Tetragonal Na4MgTe2BrCl from first principles

This crystal was built from Na4MgTe2Cl2 (I4/mmm; itself a randomly generated crystal) by replacing 50% of the Cl by Br in an ordered pattern.

Method
VASP relaxed the cell in PBE, with PBE PAW potentials (Na_pv, Mg, Cl, Br, Te), a 370 eV cutoff, Gaussian smearing of 0.02 eV. That geometry also served for the hybrid HSE06@PBE (GPAW). A copy was also relaxed with the machine-learned potential PET-MAD-S 1.6.

Computing times, on virtual CPUs of a shared Intel Xeon (Granite Rapids) server
Method | k-points | One run
PBE (VASP) | 5×5×5 | not given
r2SCAN (our DFT code) | 5×5×5 | 45 s on 1 CPU
HSE06@PBE (GPAW) | 3×3×3 | not given
PET-MAD-S 1.6 | n/a | under 1 s on 1 CPU
One run is the wall time to compute the 9-atom cell from scratch, at fixed geometry with those k-points, plus any analysis of its bands, orbitals and charges, which differs between methods.

The HSE06@PBE k-mesh misses a band edge, which was reached by a step of 0.37 eV along the PBE bands. Spin-orbit coupling is left out of the properties listed below, though the crystal holds Te. The formation energy's elemental references include the Br2 molecule.

Structure
The crystal is tetragonal (I4mm). Its primitive cell in POSCAR format:
Na4MgTe2BrCl
1.0
0 -5.8877 0
-5.8877 0 0
2.9439 -2.9439 -7.1117
Na Mg Br Cl Te
4 1 1 1 2
Direct
0.0917 0.9083 0.8167
0.2381 0.2619 0.5238
0.7381 0.7619 0.5238
0.9017 0.0983 0.1966
0.5234 0.4766 0.9533
0.2847 0.7153 0.4305
0.7155 0.2845 0.569
0.5034 0.9966 0.9931
0.0034 0.4966 0.9931

Properties
Property | Method and value
Band gap (eV) | PBE gives 0.58, HSE06@PBE gives 1.30
Formation energy (eV/atom) | PBE gives −1.143, PET-MAD-S 1.6 gives −1.380
Volume per atom (Å³) | PBE gives 27.39, PET-MAD-S 1.6 gives 26.33
Bulk modulus (GPa) | PBE gives 19, PET-MAD-S 1.6 gives 26

In PBE the gap is indirect; the valence edge is mainly Te p; the conduction edge is mainly Mg s.

Stability
At 0 K, PBE finds no imaginary vibration at the zone centre.